Relaxed structures from a DFT study of CH3CH2CH3 adsorbed on Al/Ir-terminated IrAl(110)

They can include metastable forms and reference structures, such as a clean host or a free molecule. Learned potentials proposed many of the starting structures, and made any amorphous part.

A slab (Al32C3H8Ir32), relaxed in rev-vdW-DF2 with the first 32 atoms held:
75
Lattice="10.4141 0 0 -3.4714 9.8185 0 0 0 25" pbc="T T F"
Ir 0.868 1.227 6
Al 3.471 1.227 6
Ir 6.075 1.227 6
Al 8.678 1.227 6
Al 0 3.682 6
Ir 2.603 3.682 6
Al 5.207 3.682 6
Ir 7.81 3.682 6
Ir -0.868 6.136 6
Al 1.736 6.136 6
Ir 4.339 6.136 6
Al 6.943 6.136 6
Al -1.736 8.591 6
Ir 0.868 8.591 6
Al 3.471 8.591 6
Ir 6.075 8.591 6
Al 0 0 8.126
Ir 2.603 0 8.126
Al 5.207 0 8.126
Ir 7.81 0 8.126
Ir -0.868 2.455 8.126
Al 1.736 2.455 8.126
Ir 4.339 2.455 8.126
Al 6.943 2.455 8.126
Al -1.736 4.909 8.126
Ir 0.868 4.909 8.126
Al 3.471 4.909 8.126
Ir 6.075 4.909 8.126
Ir -2.603 7.364 8.126
Al 0 7.364 8.126
Ir 2.603 7.364 8.126
Al 5.207 7.364 8.126
Ir 0.866 1.227 10.196
Ir 6.065 1.234 10.205
Ir 2.613 3.675 10.205
Ir 7.811 3.683 10.196
Ir -0.866 6.135 10.198
Ir 4.339 6.138 10.196
Ir 0.867 8.59 10.196
Ir 6.071 8.594 10.198
Al 3.467 1.222 10.281
Al 8.677 1.228 10.278
Al 0.001 3.682 10.278
Al 5.211 3.688 10.281
Al 1.736 6.136 10.278
Al 6.946 6.142 10.272
Al -1.74 8.587 10.272
Al 3.47 8.592 10.278
Ir 7.804 0.004 12.282
Ir -0.869 2.456 12.281
Ir 4.338 2.456 12.302
Ir 0.872 4.907 12.281
Ir 6.087 4.928 12.278
Ir -2.605 7.365 12.282
Ir 2.602 7.364 12.281
Ir -0.882 9.801 12.278
Al 1.717 2.442 12.495
Al 6.96 2.469 12.491
Al -1.727 4.915 12.534
Al 3.477 4.931 12.495
Al -0.003 7.353 12.534
Al 5.207 7.375 12.533
Al 1.728 9.798 12.491
Al 6.932 9.814 12.533
H 4.378 2.428 14.455
H 3.321 0.515 15.631
C 4.399 2.411 15.594
H 5.804 4.08 15.634
H 5.093 0.355 15.729
H 6.567 2.474 15.735
H 3.525 3.019 15.886
C 4.234 0.97 16.047
C 5.692 3.066 16.05
H 4.176 0.91 17.145
H 5.725 3.142 17.148

A slab (Al32C3H8Ir32), relaxed in rev-vdW-DF2 with the first 32 atoms held:
75
Lattice="10.4141 0 0 -3.4714 9.8185 0 0 0 25" pbc="T T F"
Ir 0.868 1.227 6
Al 3.471 1.227 6
Ir 6.075 1.227 6
Al 8.678 1.227 6
Al 0 3.682 6
Ir 2.603 3.682 6
Al 5.207 3.682 6
Ir 7.81 3.682 6
Ir -0.868 6.136 6
Al 1.736 6.136 6
Ir 4.339 6.136 6
Al 6.943 6.136 6
Al -1.736 8.591 6
Ir 0.868 8.591 6
Al 3.471 8.591 6
Ir 6.075 8.591 6
Al 0 0 8.126
Ir 2.603 0 8.126
Al 5.207 0 8.126
Ir 7.81 0 8.126
Ir -0.868 2.455 8.126
Al 1.736 2.455 8.126
Ir 4.339 2.455 8.126
Al 6.943 2.455 8.126
Al -1.736 4.909 8.126
Ir 0.868 4.909 8.126
Al 3.471 4.909 8.126
Ir 6.075 4.909 8.126
Ir -2.603 7.364 8.126
Al 0 7.364 8.126
Ir 2.603 7.364 8.126
Al 5.207 7.364 8.126
Ir 0.867 1.226 10.196
Ir 6.072 1.229 10.198
Ir 2.594 3.689 10.205
Ir 7.81 3.68 10.196
Ir -0.859 6.13 10.204
Ir 4.34 6.137 10.196
Ir 0.869 8.592 10.196
Ir 6.078 8.589 10.198
Al 3.471 1.229 10.278
Al 8.675 1.222 10.272
Al -0.004 3.676 10.281
Al 5.206 3.682 10.278
Al 1.74 6.142 10.281
Al 6.943 6.136 10.278
Al -1.735 8.591 10.278
Al 3.475 8.595 10.273
Ir 2.604 0.001 12.281
Ir 7.811 -0.001 12.282
Ir 9.534 2.436 12.278
Ir 4.335 2.458 12.281
Ir 0.869 4.908 12.301
Ir 6.074 4.908 12.281
Ir -2.598 7.36 12.282
Ir 2.617 7.381 12.278
Al 5.21 0.011 12.534
Al 1.73 2.434 12.498
Al 6.934 2.448 12.533
Al 3.488 4.922 12.498
Al 8.66 4.895 12.49
Al 0.007 7.386 12.49
Al 5.217 7.368 12.533
Al 6.942 9.808 12.533
H 0.798 4.956 14.465
H -0.651 3.313 15.63
C 0.747 4.988 15.602
H 1.811 6.893 15.64
H -1.424 4.916 15.692
H 0.036 7.04 15.696
H 1.616 4.39 15.924
C -0.553 4.332 16.036
C 0.892 6.436 16.041
H -0.613 4.27 17.134
H 0.924 6.509 17.139

A slab (Al32C3H8Ir32), relaxed in rev-vdW-DF2 with the first 32 atoms held:
75
Lattice="10.4141 0 0 -3.4714 9.8185 0 0 0 25" pbc="T T F"
Ir 0.868 1.227 6
Al 3.471 1.227 6
Ir 6.075 1.227 6
Al 8.678 1.227 6
Al 0 3.682 6
Ir 2.603 3.682 6
Al 5.207 3.682 6
Ir 7.81 3.682 6
Ir -0.868 6.136 6
Al 1.736 6.136 6
Ir 4.339 6.136 6
Al 6.943 6.136 6
Al -1.736 8.591 6
Ir 0.868 8.591 6
Al 3.471 8.591 6
Ir 6.075 8.591 6
Al 0 0 8.126
Ir 2.603 0 8.126
Al 5.207 0 8.126
Ir 7.81 0 8.126
Ir -0.868 2.455 8.126
Al 1.736 2.455 8.126
Ir 4.339 2.455 8.126
Al 6.943 2.455 8.126
Al -1.736 4.909 8.126
Ir 0.868 4.909 8.126
Al 3.471 4.909 8.126
Ir 6.075 4.909 8.126
Ir -2.603 7.364 8.126
Al 0 7.364 8.126
Ir 2.603 7.364 8.126
Al 5.207 7.364 8.126
Ir 0.859 1.233 10.204
Ir 6.074 1.226 10.196
Ir 2.605 3.683 10.196
Ir 7.819 3.676 10.204
Ir -0.868 6.138 10.196
Ir 4.342 6.134 10.198
Ir 0.865 8.593 10.198
Ir 6.074 8.59 10.197
Al 3.471 1.227 10.278
Al 8.675 1.222 10.281
Al 0.004 3.687 10.281
Al 5.208 3.681 10.277
Al 1.738 6.141 10.273
Al 6.943 6.136 10.278
Al -1.736 8.592 10.277
Al 3.468 8.587 10.273
Ir 2.599 0.002 12.282
Ir -0.866 2.455 12.3
Ir 4.34 2.455 12.28
Ir 0.88 4.926 12.279
Ir 6.079 4.905 12.281
Ir -2.603 7.365 12.28
Ir 2.603 7.363 12.281
Ir 4.327 9.801 12.278
Al 6.928 2.441 12.495
Al 1.754 2.467 12.495
Al -1.729 4.93 12.494
Al 3.48 4.914 12.533
Al 0.002 7.373 12.534
Al 5.206 7.353 12.532
Al 1.726 9.813 12.532
Al 6.936 9.8 12.499
H -0.847 2.496 14.512
C -0.795 2.603 15.641
H 0.992 3.836 15.574
H -1.476 4.669 15.643
H 1.328 2.089 15.701
H 7.616 3.478 15.738
H 9.296 1.618 16.018
C 0.647 2.892 16.027
C 8.645 3.692 16.065
H 0.747 2.99 17.12
H 8.634 3.8 17.161

A slab (Al32C3H8Ir32), relaxed in rev-vdW-DF2 with the first 32 atoms held:
75
Lattice="10.4141 0 0 -3.4714 9.8185 0 0 0 25" pbc="T T F"
Ir 0.868 1.227 6
Al 3.471 1.227 6
Ir 6.075 1.227 6
Al 8.678 1.227 6
Al 0 3.682 6
Ir 2.603 3.682 6
Al 5.207 3.682 6
Ir 7.81 3.682 6
Ir -0.868 6.136 6
Al 1.736 6.136 6
Ir 4.339 6.136 6
Al 6.943 6.136 6
Al -1.736 8.591 6
Ir 0.868 8.591 6
Al 3.471 8.591 6
Ir 6.075 8.591 6
Al 0 0 8.126
Ir 2.603 0 8.126
Al 5.207 0 8.126
Ir 7.81 0 8.126
Ir -0.868 2.455 8.126
Al 1.736 2.455 8.126
Ir 4.339 2.455 8.126
Al 6.943 2.455 8.126
Al -1.736 4.909 8.126
Ir 0.868 4.909 8.126
Al 3.471 4.909 8.126
Ir 6.075 4.909 8.126
Ir -2.603 7.364 8.126
Al 0 7.364 8.126
Ir 2.603 7.364 8.126
Al 5.207 7.364 8.126
Ir 0.865 1.229 10.198
Ir 6.074 1.226 10.197
Ir 2.603 3.681 10.196
Ir 7.802 3.688 10.204
Ir -0.867 6.137 10.196
Ir 4.347 6.131 10.204
Ir 0.87 8.589 10.198
Ir 6.075 8.593 10.196
Al 3.468 1.223 10.273
Al 8.678 1.229 10.277
Al -0.001 3.682 10.278
Al 5.204 3.677 10.281
Al 1.736 6.136 10.277
Al 6.946 6.141 10.28
Al -1.733 8.595 10.273
Al 3.471 8.591 10.278
Ir 2.604 0 12.281
Ir 7.811 0.002 12.281
Ir 4.327 2.438 12.279
Ir 9.541 2.457 12.282
Ir 0.868 4.91 12.281
Ir 6.077 4.91 12.299
Ir -2.592 7.38 12.278
Ir 2.607 7.36 12.28
Al 0.002 0.009 12.534
Al 1.726 2.45 12.533
Al 6.936 2.437 12.501
Al -1.719 4.92 12.496
Al 3.457 4.896 12.495
Al 0.008 7.368 12.532
Al 5.213 7.384 12.493
Al 1.734 9.809 12.532
H 6.083 4.967 14.529
H 7.74 6.556 15.538
H 5.17 7.062 15.624
H 8.296 4.873 15.723
C 6.125 5.105 15.653
H 4.023 5.706 15.746
C 7.517 5.592 16.025
H 5.937 4.095 16.054
C 5.015 6.062 16.064
H 7.603 5.738 17.114
H 4.993 6.187 17.158

A slab (Al32C3H8Ir32), relaxed in rev-vdW-DF2 with the first 32 atoms held:
75
Lattice="10.4141 0 0 -3.4714 9.8185 0 0 0 25" pbc="T T F"
Ir 0.868 1.227 6
Al 3.471 1.227 6
Ir 6.075 1.227 6
Al 8.678 1.227 6
Al 0 3.682 6
Ir 2.603 3.682 6
Al 5.207 3.682 6
Ir 7.81 3.682 6
Ir -0.868 6.136 6
Al 1.736 6.136 6
Ir 4.339 6.136 6
Al 6.943 6.136 6
Al -1.736 8.591 6
Ir 0.868 8.591 6
Al 3.471 8.591 6
Ir 6.075 8.591 6
Al 0 0 8.126
Ir 2.603 0 8.126
Al 5.207 0 8.126
Ir 7.81 0 8.126
Ir -0.868 2.455 8.126
Al 1.736 2.455 8.126
Ir 4.339 2.455 8.126
Al 6.943 2.455 8.126
Al -1.736 4.909 8.126
Ir 0.868 4.909 8.126
Al 3.471 4.909 8.126
Ir 6.075 4.909 8.126
Ir -2.603 7.364 8.126
Al 0 7.364 8.126
Ir 2.603 7.364 8.126
Al 5.207 7.364 8.126
Ir 0.87 1.225 10.198
Ir 6.075 1.229 10.196
Ir 2.602 3.681 10.196
Ir 7.807 3.684 10.198
Ir -0.869 6.136 10.196
Ir 4.33 6.143 10.205
Ir 0.877 8.584 10.205
Ir 6.076 8.592 10.196
Al 3.472 1.226 10.278
Al 8.681 1.232 10.273
Al -0.004 3.677 10.272
Al 5.206 3.683 10.278
Al 1.731 6.131 10.281
Al 6.941 6.137 10.278
Al -1.735 8.591 10.278
Al 3.475 8.597 10.281
Ir 7.823 0.019 12.278
Ir -0.869 2.455 12.282
Ir 4.338 2.454 12.281
Ir 0.854 4.891 12.278
Ir 6.069 4.913 12.282
Ir -2.604 7.365 12.281
Ir 2.602 7.364 12.301
Ir -0.864 9.816 12.282
Al 0.009 0.006 12.534
Al 5.213 0.021 12.496
Al 1.733 2.444 12.533
Al 6.943 2.466 12.533
Al 3.464 4.888 12.491
Al 8.668 4.905 12.533
Al -0.018 7.351 12.495
Al 5.224 7.378 12.491
H 2.645 7.326 14.457
H 1.557 5.426 15.623
C 2.673 7.3 15.595
H 4.114 8.938 15.64
H 3.325 5.23 15.715
H 4.844 7.316 15.721
H 1.815 7.925 15.897
C 2.48 5.86 16.04
C 3.984 7.924 16.048
H 2.423 5.794 17.138
H 4.026 7.988 17.147
